Relaxed structures from a DFT study of a Si vacancy near the interface of pseudomorphic Si0.5Ge0.5 on Si(001)

They can include metastable forms and reference structures, such as a clean host or a free molecule. Learned potentials proposed many of the starting structures, and made any amorphous part.

A periodic cell (Ge120Si359, charge -2), relaxed in HSE06:
479
Lattice="12.174 12.174 0 -12.174 12.174 0 0 0 33.1968" pbc="T T T"
Si -0.585 1.819 0.677
Ge -1.832 5.472 0.669
Ge 1.831 6.669 0.718
Si -6.711 7.969 0.689
Si 5.46 7.968 0.688
Ge -3.06 9.164 0.704
Ge 9.112 9.164 0.703
Ge 0.625 10.31 0.702
Si -7.908 11.574 0.728
Si 4.265 11.573 0.727
Ge -4.269 12.771 0.693
Ge 7.906 12.771 0.692
Si -0.585 13.992 0.676
Si -9.132 15.195 0.734
Si 3.042 15.194 0.733
Si -5.506 16.44 0.672
Si 6.671 16.441 0.672
Ge -1.833 17.645 0.668
Ge 1.832 18.843 0.717
Ge 0.625 22.486 0.702
Ge 0.024 0.023 2.116
Ge -1.179 3.629 2.103
Si 2.411 4.814 2.115
Ge -6.1 6.113 2.053
Ge 6.069 6.112 2.053
Ge -2.389 7.319 2.135
Si 1.227 8.496 2.128
Si -7.282 9.766 2.098
Si 4.891 9.765 2.098
Si -3.697 10.964 2.13
Si 8.476 10.964 2.13
Ge 0.024 12.195 2.115
Si -8.524 13.381 2.115
Si 3.651 13.381 2.114
Ge -4.929 14.628 2.112
Ge 7.247 14.629 2.112
Ge -1.179 15.802 2.101
Si 2.412 16.988 2.113
Ge -2.391 19.493 2.132
Si 1.227 20.671 2.126
Si 0.625 4.259 3.527
Ge 4.226 5.475 3.505
Ge -4.278 6.734 3.533
Si -0.537 7.88 3.525
Ge -9.119 9.154 3.511
Ge 3.055 9.151 3.514
Si -5.495 10.367 3.515
Si 6.678 10.366 3.514
Ge -1.858 11.557 3.514
Ge 10.315 11.559 3.515
Si -10.311 12.793 3.521
Si 1.863 12.789 3.519
Si -6.734 13.964 3.523
Si 5.441 13.965 3.521
Ge -3.05 15.216 3.527
Ge 9.125 15.219 3.528
Si 0.626 16.432 3.522
Ge 4.229 17.65 3.501
Ge -4.281 18.906 3.529
Si -0.539 20.055 3.521
Si 0.025 6.067 4.895
Si 3.645 7.306 4.907
Si -4.89 8.57 4.902
Si 7.281 8.566 4.899
Ge -1.179 9.702 4.915
Si -9.709 11.009 4.91
Si 2.466 11.007 4.911
Si -6.096 12.173 4.906
Si 6.078 12.174 4.904
Ge 1.222 14.603 4.948
Ge 4.861 15.794 4.947
Si 0.023 18.24 4.887
Si 3.648 19.483 4.901
Ge -1.182 21.875 4.912
Ge 1.223 2.432 4.954
Ge -3.678 4.877 4.973
Ge -2.452 13.386 5
Ge 9.721 13.389 5.002
Ge -7.316 15.791 4.951
Ge -3.682 17.049 4.969
Ge 1.843 6.663 6.324
Ge -6.702 7.911 6.295
Ge 5.471 7.906 6.297
Ge -3.053 9.092 6.332
Ge 0.647 10.421 6.348
Si -7.911 11.602 6.284
Si 4.265 11.599 6.283
Si -4.33 12.791 6.337
Si 7.843 12.794 6.335
Ge -1.781 17.652 6.348
Ge 1.844 18.837 6.311
Ge -3.057 21.267 6.328
Ge 0.643 22.6 6.342
Si -0.6 1.821 6.388
Si 3.034 3.062 6.381
Ge -1.778 5.48 6.358
Si -0.598 13.989 6.384
Si 3.036 15.231 6.371
Si -5.491 16.39 6.362
Si 6.684 16.395 6.361
Si -1.183 3.631 7.741
Ge -7.326 9.785 7.711
Ge 4.853 9.781 7.709
Ge -3.622 10.992 7.735
Ge 8.544 10.99 7.73
Si -4.912 14.587 7.728
Si 7.259 14.592 7.724
Si -1.184 15.802 7.727
Si 2.461 17.028 7.747
Ge 1.203 20.699 7.739
Si 0.001 0.044 7.797
Si 2.465 4.857 7.767
Si -2.454 7.281 7.77
Ge 1.206 8.525 7.756
Si 0.014 12.217 7.799
Ge -8.521 13.391 7.757
Ge 3.66 13.393 7.752
Ge -6.095 18.222 7.758
Ge 6.082 18.232 7.756
Si -2.455 19.452 7.759
Si -4.251 6.692 9.133
Ge -3.041 15.184 9.089
Ge 9.126 15.19 9.091
Si 4.243 17.625 9.149
Si -4.252 18.863 9.123
Ge 0.629 4.246 9.178
Si 4.247 5.456 9.172
Ge -0.648 7.9 9.201
Ge -9.146 9.16 9.192
Ge 3.039 9.158 9.199
Ge -5.474 10.373 9.163
Ge 6.697 10.376 9.165
Si -1.786 11.549 9.155
Si 10.373 11.554 9.152
Si -10.362 12.8 9.175
Si 1.827 12.796 9.175
Si -6.691 14.043 9.158
Si 5.486 14.043 9.156
Ge 0.628 16.413 9.159
Ge -0.648 20.08 9.182
Ge -3.671 4.869 10.533
Si -7.344 15.817 10.546
Si 4.831 15.83 10.53
Ge -3.657 17.042 10.523
Si 1.256 2.417 10.592
Si 0.038 6.08 10.596
Ge 3.681 7.281 10.615
Ge -4.857 8.499 10.574
Ge 7.316 8.488 10.561
Si -1.248 9.757 10.571
Si -9.787 11.005 10.554
Si 2.428 11.012 10.559
Ge -6.065 12.242 10.592
Ge 6.105 12.244 10.594
Ge -2.42 13.356 10.571
Ge 9.71 13.352 10.57
Si 1.277 14.599 10.576
Si 0.035 18.252 10.563
Ge 3.659 19.441 10.588
Si -1.268 21.925 10.554
Ge 0.605 10.37 11.948
Ge -0.59 1.803 11.982
Si 3.046 3.055 11.97
Ge -1.811 5.48 11.969
Si 1.834 6.652 11.995
Si -6.68 7.879 11.977
Si 5.51 7.932 12.007
Si -3.042 9.185 11.97
Si 9.116 9.187 11.954
Ge -7.966 11.608 11.963
Ge 4.226 11.621 11.997
Si -4.23 12.795 12.024
Si 7.922 12.788 12.047
Ge -0.543 13.975 11.991
Si 3.062 15.231 11.956
Ge -5.511 16.402 11.963
Ge 6.659 16.367 11.97
Ge -1.799 17.666 11.953
Si 1.817 18.814 11.973
Ge 0.561 22.548 11.953
Ge -7.286 9.727 13.345
Ge 1.206 20.661 13.345
Ge -1.265 3.625 13.442
Si 2.421 4.846 13.382
Ge 6.056 6.088 13.417
Ge -2.467 7.346 13.382
Ge 1.273 8.517 13.374
Ge 5.034 9.804 13.415
Si 8.483 10.93 13.368
Si -3.593 10.984 13.37
Si 0.036 12.154 13.416
Si 12.11 12.153 13.414
Si -8.543 13.437 13.366
Si 3.736 13.502 13.373
Si -4.842 14.601 13.385
Si 7.211 14.556 13.422
Ge -1.205 15.828 13.418
Si 2.443 17.028 13.361
Ge 6.058 18.242 13.414
Ge -2.496 19.515 13.361
Si 10.274 11.541 14.75
Ge -10.378 12.79 14.746
Ge 1.917 12.809 14.738
Si 0.606 4.262 14.765
Si 4.206 5.462 14.802
Si -4.261 6.652 14.797
Ge -0.598 7.962 14.809
Ge 3.161 9.129 14.8
Ge -5.429 10.378 14.773
Si -1.782 11.558 14.764
Ge -6.701 14.008 14.781
Si -3.07 15.234 14.784
Si 9.01 15.189 14.778
Si 0.653 16.446 14.767
Si 4.218 17.613 14.804
Si -4.274 18.845 14.804
Ge -0.65 20.126 14.809
Ge 3.058 21.252 14.796
Ge 6.719 10.717 15.01
Ge 5.53 13.722 14.968
Ge 7.3 8.561 16.114
Si 4.878 15.779 16.099
Ge 1.103 2.431 16.202
Si -3.684 4.836 16.17
Ge 0.01 6.068 16.199
Si 3.677 7.273 16.205
Ge -4.816 8.5 16.195
Si -1.113 9.822 16.199
Ge -9.75 10.952 16.201
Ge 2.775 11.071 16.226
Si -6.092 12.178 16.197
Ge 9.394 13.273 16.177
Ge -2.435 13.388 16.161
Ge 1.253 14.637 16.197
Si -7.351 15.84 16.18
Si -3.671 17.033 16.162
Ge 0.01 18.243 16.192
Si 3.667 19.423 16.189
Si -1.271 21.963 16.192
Si -0.813 1.766 17.543
Si -1.869 5.445 17.547
Si 0.773 10.42 17.541
Si 7.332 12.53 17.501
Si -5.505 16.442 17.532
Si 6.649 16.406 17.52
Si 3.009 3.036 17.56
Si 1.859 6.704 17.574
Si -6.698 7.889 17.561
Si 5.495 7.92 17.555
Si 9.113 9.118 17.566
Si -2.948 9.16 17.56
Si -7.895 11.566 17.571
Si 4.793 11.775 17.588
Si -4.28 12.775 17.561
Si -0.598 14.008 17.571
Si 3.12 15.243 17.564
Si -1.861 17.623 17.557
Si 1.854 18.874 17.581
Si 0.552 22.525 17.563
Si -1.276 3.622 18.912
Si 2.429 4.864 18.927
Si 6.082 6.091 18.911
Si -2.415 7.299 18.903
Si 1.249 8.549 18.904
Si -7.303 9.725 18.914
Si 4.926 9.784 18.902
Si 8.431 10.939 18.901
Si -3.641 10.956 18.917
Si 0.035 12.183 18.915
Si 12.114 12.177 18.911
Si -8.534 13.392 18.917
Si 3.718 13.411 18.927
Si 7.218 14.527 18.855
Si -4.885 14.616 18.902
Si -1.227 15.819 18.926
Si 2.453 17.041 18.927
Si 6.09 18.234 18.907
Si -2.434 19.468 18.909
Si 1.203 20.702 18.914
Si 10.281 11.563 20.25
Si 9.058 15.171 20.231
Si 0.579 4.243 20.253
Si 4.263 5.473 20.278
Si -4.258 6.694 20.257
Si -0.587 7.914 20.256
Si -9.142 9.139 20.271
Si 3.077 9.163 20.25
Si -5.472 10.334 20.27
Si 6.703 10.293 20.338
Si -1.807 11.566 20.265
Si -10.382 12.785 20.255
Si 1.864 12.79 20.26
Si -6.704 14.004 20.273
Si 5.468 14.045 20.338
Si -3.056 15.21 20.276
Si 0.612 16.435 20.272
Si 4.268 17.658 20.292
Si -4.261 18.86 20.276
Si -0.615 20.071 20.276
Si 1.201 2.433 21.626
Si -3.671 4.847 21.604
Si 0 6.08 21.617
Si 3.66 7.318 21.616
Si -4.867 8.511 21.631
Si -1.213 9.733 21.623
Si -9.759 10.965 21.623
Si 2.444 10.963 21.63
Si -6.089 12.169 21.622
Si 6.084 12.169 21.64
Si -2.432 13.385 21.63
Si 9.709 13.384 21.625
Si 1.23 14.608 21.627
Si -7.308 15.825 21.641
Si -3.655 17.037 21.637
Si 0.002 18.255 21.64
Si 3.648 19.488 21.635
Si -1.248 21.911 21.612
Si 7.31 8.482 21.679
Si 4.865 15.855 21.685
Si -0.63 1.822 22.979
Si 3.031 3.041 22.986
Si -1.838 5.466 22.965
Si 1.829 6.696 22.974
Si -6.697 7.916 22.994
Si 5.47 7.894 23.011
Si -3.04 9.124 22.986
Si 0.612 10.348 22.983
Si -7.923 11.569 22.98
Si 4.262 11.566 23.001
Si -4.262 12.773 22.987
Si 7.902 12.776 23.005
Si -0.603 13.999 22.985
Si 3.033 15.227 23.013
Si -5.48 16.429 23
Si 6.701 16.451 23.014
Si -1.827 17.646 22.997
Si 1.825 18.871 22.998
Si -3.039 21.29 23.013
Si 0.584 22.523 22.976
Si -1.225 3.651 24.342
Si 2.431 4.872 24.343
Si -2.438 7.292 24.34
Si 1.214 8.518 24.342
Si -7.311 9.744 24.345
Si -3.654 10.949 24.349
Si -0.002 12.171 24.348
Si 12.159 12.174 24.344
Si -8.529 13.392 24.346
Si 1.204 20.701 24.346
Si -6.087 6.098 24.366
Si 4.866 9.734 24.355
Si 8.518 10.95 24.36
Si 3.648 13.393 24.358
Si -4.869 14.6 24.351
Si 7.303 14.609 24.359
Si -1.215 15.82 24.353
Si 2.427 17.05 24.367
Si -6.094 18.247 24.368
Si -2.429 19.467 24.367
Si -3.043 3.042 25.715
Si 0.602 4.264 25.702
Si 4.252 5.466 25.718
Si -4.257 6.699 25.718
Si -0.613 7.908 25.703
Si 3.037 9.126 25.708
Si -5.483 10.346 25.708
Si 6.69 10.341 25.717
Si -1.829 11.563 25.71
Si 10.342 11.563 25.717
Si -10.357 12.784 25.702
Si 1.821 12.784 25.713
Si -6.7 13.995 25.707
Si 5.475 14.001 25.715
Si -3.043 15.21 25.713
Si 0.602 16.439 25.722
Si 4.259 17.653 25.719
Si -4.262 18.862 25.72
Si -0.608 20.085 25.723
Si 3.035 21.308 25.703
Si 1.214 2.439 27.064
Si -3.653 4.867 27.076
Si -0.004 6.087 27.071
Si 3.644 7.299 27.069
Si -4.872 8.523 27.073
Si 7.3 8.515 27.076
Si -1.222 9.735 27.068
Si -9.744 10.96 27.063
Si 2.431 10.955 27.066
Si -6.091 12.171 27.067
Si 6.083 12.171 27.071
Si -2.436 13.386 27.076
Si 9.738 13.391 27.078
Si 1.215 14.611 27.075
Si -7.307 15.816 27.075
Si 4.869 15.825 27.077
Si -3.654 17.034 27.077
Si -0.003 18.263 27.086
Si 3.644 19.482 27.068
Si -1.222 21.913 27.079
Si -0.605 1.828 28.432
Si 3.039 3.041 28.431
Si -1.828 5.477 28.435
Si 1.821 6.697 28.434
Si -6.702 7.907 28.425
Si 5.47 7.902 28.427
Si -3.049 9.134 28.435
Si 9.123 9.13 28.439
Si 0.607 10.349 28.426
Si -7.919 11.564 28.426
Si 4.255 11.563 28.428
Si -4.268 12.78 28.431
Si 7.906 12.781 28.433
Si -0.608 13.999 28.435
Si 3.043 15.219 28.435
Si -5.481 16.425 28.436
Si 6.695 16.429 28.438
Si -1.831 17.649 28.441
Si 1.826 18.874 28.44
Si 0.61 22.527 28.43
Si -1.215 3.65 29.796
Si 2.437 4.871 29.792
Si 6.077 6.078 29.791
Si -2.446 7.302 29.792
Si 1.215 8.529 29.79
Si -7.309 9.734 29.779
Si 4.865 9.732 29.78
Si -3.657 10.961 29.796
Si 8.516 10.961 29.797
Si -12.163 12.178 29.793
Si 0.01 12.174 29.793
Si -8.527 13.389 29.79
Si 3.648 13.389 29.791
Si -4.877 14.599 29.801
Si 7.298 14.601 29.801
Si -1.216 15.822 29.799
Si 2.44 17.047 29.796
Si 6.077 18.256 29.791
Si -2.448 19.475 29.797
Si 1.217 20.706 29.794
Si -0.616 7.918 31.14
Si -5.493 10.348 31.145
Si 6.68 10.347 31.146
Si -1.82 11.573 31.144
Si 10.354 11.574 31.143
Si -0.615 20.092 31.142
Si 0.619 4.253 31.153
Si 4.257 5.477 31.166
Si -4.278 6.695 31.153
Si -9.125 9.133 31.153
Si 3.046 9.132 31.151
Si -10.338 12.778 31.167
Si 1.835 12.777 31.165
Si -6.712 14 31.161
Si 5.463 14 31.162
Si -3.046 15.209 31.153
Si 9.131 15.21 31.152
Si 0.619 16.427 31.153
Si 4.26 17.653 31.168
Si -4.28 18.868 31.155
Si 1.236 2.434 32.529
Si -3.69 4.854 32.499
Si 0.005 6.09 32.481
Si 3.666 7.318 32.517
Si -4.898 8.524 32.507
Si 7.274 8.523 32.508
Si -1.221 9.746 32.493
Si -9.701 10.957 32.526
Si 2.473 10.956 32.525
Si -6.121 12.163 32.51
Si 6.053 12.163 32.51
Si -2.408 13.394 32.515
Si 9.767 13.395 32.515
Si 1.236 14.607 32.528
Si -7.332 15.819 32.534
Si 4.845 15.82 32.535
Si -3.692 17.027 32.5
Si 0.005 18.264 32.481
Si 3.668 19.493 32.518
Si -1.221 21.921 32.493
